Relaxed crystal structures

Cd2MnTe3 (Imm2), relaxed in r2SCAN:
{"group": "Imm2", "cell": {"a": 13.736, "b": 4.579, "c": 6.471}, "sites": [["Mn", "2a", 0, 0, 0], ["Cd", "4c", 0.3345, 0, -0.0038], ["Te", "2b", 0, 0.5, 0.2327], ["Te", "4c", 0.338, 0.5, 0.2547]]}
